Relaxed point defects in BiAlB2O6 (R-3)

Each is one defect in a periodic cell, named by the atoms that it adds and removes. Nearby atoms may have rearranged, and its site needn't be the most stable one. Unless it was free, the lattice is the bulk crystal's, which may come from another functional.

Bi in place of one O atom (Al8B16Bi9O47, charge +3), loosely relaxed in r2SCAN:
80
Lattice="-4.7766 -8.2732 0 -9.5531 0 0 -4.7766 -2.7577 -10.3115" pbc="T T T"
Bi -9.484 -2.918 -10.259
O -17.907 -9.509 -9.456
O -11.217 -8.721 -9.37
B -16.611 -9.689 -9.006
B -12.1 -9.737 -8.98
O -11.339 -2.69 -8.9
O -6.894 -2.75 -8.935
O -13.418 -9.442 -8.82
O -15.878 -8.565 -8.779
O -9.129 -6.93 -8.809
O -13.823 -6.786 -8.81
B -14.321 -5.493 -8.775
O -6.126 -5.279 -8.845
O -13.451 -4.429 -8.831
Al -9.61 -8.593 -8.728
B -9.621 -5.63 -8.657
O -8.753 -4.584 -8.663
O -10.974 -5.439 -8.605
Al -14.373 -8.266 -7.767
Al -11.964 -4.046 -7.776
Al -7.182 -4.145 -7.716
O -9.955 -9.633 -7.373
B -4.765 -2.643 -6.938
O -12.551 -7.96 -6.749
B -12.331 -6.708 -6.731
O -5.706 -3.583 -6.653
O -12.989 -2.849 -6.738
O -15.154 -7.017 -6.58
O -10.545 -3.671 -6.581
B -9.601 -2.666 -6.634
O -14.766 -9.632 -6.508
B -6.963 -6.827 -6.525
O -7.511 -5.576 -6.492
O -12.467 -5.462 -6.505
O -8.282 -3.044 -6.498
O -7.753 -7.964 -6.41
Bi -9.851 -7.955 -5.822
Bi -9.504 -5.064 -5.091
Bi -4.855 -5.328 -5.007
Bi -11.875 -1.466 -5.048
Bi -7.306 -1.614 -4.898
O -6.164 -8.021 -3.771
O -13.455 -7.175 -3.825
B -14.356 -8.203 -3.72
O -11.409 -5.498 -3.707
O -10.919 -3.218 -3.743
O -9.121 -1.249 -3.652
O -8.767 -7.209 -3.62
O -6.705 -5.428 -3.635
B -11.881 -4.214 -3.614
O -3.651 -3.863 -3.598
O -6.174 -3.103 -3.641
B -7.085 -4.134 -3.519
O -8.398 -3.762 -3.548
O -10.943 -8.171 -3.421
B -9.562 -8.321 -3.336
O -4.218 -1.285 -3.312
Al -7.168 -6.92 -2.565
Al -11.933 -6.886 -2.524
Al -9.585 -2.77 -2.517
Al -4.754 -2.776 -2.401
O -5.547 -6.661 -1.594
O -12.934 -5.655 -1.582
B -4.742 -5.547 -1.571
O -10.706 -1.717 -1.563
B -2.476 -1.386 -1.474
O -12.498 -8.317 -1.414
O -7.587 -8.338 -1.429
O -8.172 -5.746 -1.438
B -9.54 -5.578 -1.43
O -10.014 -4.267 -1.411
O -5.304 -4.287 -1.444
O -8.2 -2.327 -1.383
B -7.247 -1.331 -1.41
O -10.418 -6.621 -1.324
O -5.933 -1.69 -1.278
O -3.371 -2.398 -1.202
Bi -9.664 -0.179 -0.216
Bi -7.262 -4.046 -0.083
Bi -11.864 -4.134 -0.013

Bi in place of one O atom (Al8B16Bi9O47, charge -2, atomic moments summing to 0.8 μB), loosely relaxed in r2SCAN:
80
Lattice="-4.7766 -8.2732 0 -9.5531 0 0 -4.7766 -2.7577 -10.3115" pbc="T T T"
Bi -14.302 -10.928 -10.252
Bi -16.71 -7.005 -10.262
Bi -11.93 -6.858 -10.269
Bi -14.27 -2.862 -10.218
O -17.751 -9.202 -9.65
O -9.412 -6.756 -9.438
O -11.01 -8.757 -9.226
B -16.595 -9.707 -9.067
O -15.538 -8.845 -9.08
O -6.814 -2.802 -8.98
B -11.914 -9.751 -8.931
B -9.706 -5.508 -8.92
O -13.225 -9.442 -8.769
O -13.846 -6.849 -8.791
O -6.177 -5.358 -8.776
O -8.777 -4.514 -8.819
O -11.654 -2.745 -8.771
B -14.374 -5.583 -8.694
O -11.037 -5.305 -8.683
O -13.55 -4.49 -8.627
Al -9.315 -8.388 -8.477
O -9.463 -10.086 -7.793
O -7.765 -7.624 -7.8
Al -14.384 -8.356 -7.707
Al -7.26 -4.129 -7.724
Al -12.004 -4.196 -7.568
B -7.077 -6.786 -6.992
B -4.676 -2.852 -6.959
O -14.967 -9.82 -6.665
O -5.784 -3.616 -6.65
O -15.366 -7.143 -6.616
O -7.576 -5.56 -6.567
O -8.304 -3.003 -6.609
B -9.669 -2.81 -6.626
O -13.061 -8.092 -6.487
O -12.637 -5.704 -6.521
O -10.496 -3.907 -6.514
B -12.274 -6.998 -6.44
O -13.04 -3.199 -6.341
Bi -10.175 -7.726 -6.2
Bi -7.274 -9.527 -5.137
Bi -4.865 -5.245 -5.105
Bi -7.242 -1.452 -5.01
Bi -9.363 -5.331 -4.926
O -6.073 -3.146 -3.801
O -13.487 -7.142 -3.732
O -11.382 -5.455 -3.716
B -14.37 -8.187 -3.569
O -6.187 -8.013 -3.648
O -6.78 -5.423 -3.62
B -11.818 -4.143 -3.566
O -3.615 -3.862 -3.645
O -4.244 -1.259 -3.5
B -9.575 -8.271 -3.426
O -10.939 -8.152 -3.389
O -8.742 -7.174 -3.432
B -7.042 -4.083 -3.437
O -10.905 -3.158 -3.447
O -9.087 -1.176 -3.408
O -8.274 -3.666 -3.153
Al -11.952 -6.847 -2.569
Al -7.168 -6.905 -2.485
Al -4.714 -2.765 -2.523
Al -9.54 -2.668 -2.337
O -12.981 -5.593 -1.672
B -4.792 -5.526 -1.623
O -5.385 -4.281 -1.635
O -5.578 -6.65 -1.504
O -10.435 -6.501 -1.404
B -9.514 -5.489 -1.363
B -2.451 -1.403 -1.364
O -7.7 -8.378 -1.344
O -12.364 -8.233 -1.331
O -8.171 -5.8 -1.271
O -3.302 -2.474 -1.329
O -5.848 -1.656 -1.337
O -10.658 -1.604 -1.288
B -7.168 -1.268 -1.311
O -9.929 -4.191 -1.236
O -8.16 -2.191 -1.055

Bi in place of one Al atom (Al7B16Bi9O48, charge +2), loosely relaxed in r2SCAN:
80
Lattice="-4.7766 -8.2732 0 -9.5531 0 0 -4.7766 -2.7577 -10.3115" pbc="T T T"
Bi -4.781 -2.759 -10.251
Bi -14.278 -10.918 -10.204
Bi -16.642 -6.994 -10.203
Bi -12.069 -6.907 -10.206
O -8.501 -9.406 -8.87
O -11.035 -8.575 -8.884
O -6.164 -5.27 -8.882
O -13.447 -4.483 -8.87
O -11.461 -2.703 -8.882
O -6.713 -2.661 -8.869
B -16.716 -9.69 -8.811
B -11.909 -9.631 -8.811
O -13.261 -9.362 -8.832
O -15.809 -8.653 -8.835
O -13.918 -6.802 -8.833
O -9.033 -6.791 -8.811
B -14.365 -5.498 -8.811
B -9.556 -5.515 -8.785
O -10.921 -5.331 -8.811
O -8.712 -4.426 -8.811
Al -14.332 -8.271 -7.741
Al -9.552 -8.275 -7.737
Al -11.943 -4.136 -7.736
Al -7.166 -4.138 -7.737
O -10.079 -9.754 -6.66
B -11.947 -6.858 -6.662
B -7.198 -6.917 -6.66
O -5.622 -3.846 -6.661
O -12.966 -2.942 -6.66
B -9.519 -2.775 -6.662
B -4.779 -2.757 -6.686
O -14.737 -9.741 -6.639
O -8.072 -7.973 -6.586
O -12.855 -7.895 -6.637
O -15.399 -7.186 -6.637
O -10.61 -7.145 -6.605
O -12.426 -5.573 -6.59
O -7.618 -5.615 -6.602
O -10.437 -3.789 -6.601
O -8.167 -3.001 -6.589
Bi -16.604 -9.639 -5.26
Bi -12.005 -9.558 -5.257
Bi -14.385 -5.622 -5.261
Bi -9.553 -5.517 -5.212
O -6.424 -3.049 -3.851
O -3.703 -4.042 -3.85
O -4.205 -1.188 -3.844
B -14.33 -8.272 -3.673
B -9.553 -8.182 -3.682
O -6.131 -8.008 -3.742
O -13.423 -7.233 -3.743
O -8.691 -7.135 -3.695
O -11.385 -5.454 -3.698
B -11.865 -4.185 -3.684
B -7.248 -4.179 -3.683
O -8.586 -3.955 -3.699
O -9.106 -1.304 -3.741
O -10.903 -8.084 -3.637
O -6.659 -5.4 -3.637
O -11.105 -3.064 -3.639
Al -11.94 -6.893 -2.58
Al -7.166 -6.894 -2.58
Al -9.557 -2.76 -2.58
Bi -4.776 -2.759 -2.575
O -7.67 -8.39 -1.523
O -12.501 -8.333 -1.464
O -5.641 -6.654 -1.462
O -12.984 -5.707 -1.523
B -4.781 -5.606 -1.477
B -9.555 -5.518 -1.484
O -8.007 -2.448 -1.525
O -10.521 -1.559 -1.46
B -7.244 -1.329 -1.477
B -2.306 -1.338 -1.475
O -10.461 -6.558 -1.414
O -8.201 -5.783 -1.417
O -10.002 -4.213 -1.417
O -5.353 -4.327 -1.313
O -3.131 -2.469 -1.307
O -5.852 -1.473 -1.311

Bi in place of one Al atom (Al7B16Bi9O48, charge +1, atomic moments summing to 0.9 μB), loosely relaxed in r2SCAN:
80
Lattice="-4.7766 -8.2732 0 -9.5531 0 0 -4.7766 -2.7577 -10.3115" pbc="T T T"
Bi -4.773 -2.751 -10.261
Bi -14.278 -10.931 -10.219
Bi -16.665 -6.999 -10.221
Bi -12.052 -6.896 -10.223
O -8.486 -9.39 -8.875
O -11.025 -8.573 -8.902
O -6.169 -5.258 -8.9
O -13.445 -4.498 -8.88
O -11.464 -2.714 -8.899
O -6.729 -2.656 -8.878
B -16.702 -9.693 -8.815
B -11.913 -9.62 -8.815
O -13.254 -9.341 -8.821
O -15.794 -8.668 -8.823
O -13.941 -6.808 -8.822
O -9.013 -6.784 -8.771
B -14.372 -5.508 -8.815
B -9.553 -5.517 -8.754
O -10.918 -5.349 -8.77
O -8.727 -4.417 -8.77
Al -14.332 -8.274 -7.735
Al -9.555 -8.273 -7.735
Al -11.941 -4.136 -7.735
Al -7.167 -4.136 -7.735
O -10.096 -9.764 -6.7
B -11.961 -6.853 -6.656
B -7.194 -6.927 -6.655
O -5.605 -3.857 -6.701
O -12.968 -2.927 -6.701
B -9.512 -2.766 -6.655
B -4.78 -2.757 -6.717
O -14.719 -9.739 -6.649
O -8.084 -7.972 -6.568
O -12.87 -7.877 -6.648
O -15.407 -7.205 -6.649
O -10.624 -7.155 -6.595
O -12.422 -5.558 -6.572
O -7.602 -5.617 -6.593
O -10.439 -3.776 -6.591
O -8.162 -3.015 -6.57
Bi -16.599 -9.654 -5.255
Bi -12.004 -9.553 -5.252
Bi -14.385 -5.615 -5.248
Bi -9.557 -5.516 -5.211
O -3.666 -4.06 -3.97
O -6.461 -3.069 -3.974
O -4.199 -1.144 -3.969
O -6.127 -7.995 -3.764
O -13.414 -7.239 -3.766
O -9.116 -1.311 -3.764
B -14.328 -8.274 -3.696
B -9.527 -8.167 -3.717
O -8.695 -7.089 -3.686
O -11.344 -5.471 -3.684
B -11.862 -4.211 -3.717
B -7.269 -4.169 -3.719
O -8.619 -3.984 -3.688
O -10.882 -8.087 -3.596
O -6.664 -5.384 -3.6
O -11.118 -3.076 -3.595
Al -11.943 -6.894 -2.579
Al -7.165 -6.894 -2.578
Al -9.553 -2.758 -2.58
Bi -4.781 -2.766 -2.574
O -7.669 -8.406 -1.56
O -13.005 -5.703 -1.563
O -7.991 -2.438 -1.562
O -12.542 -8.316 -1.474
O -5.636 -6.701 -1.472
B -9.556 -5.515 -1.462
O -10.489 -1.533 -1.472
O -10.471 -6.549 -1.393
O -8.204 -5.794 -1.394
B -4.806 -5.621 -1.442
O -9.992 -4.204 -1.393
B -7.247 -1.303 -1.441
B -2.286 -1.348 -1.44
O -5.359 -4.371 -1.19
O -3.092 -2.449 -1.184
O -5.89 -1.454 -1.189
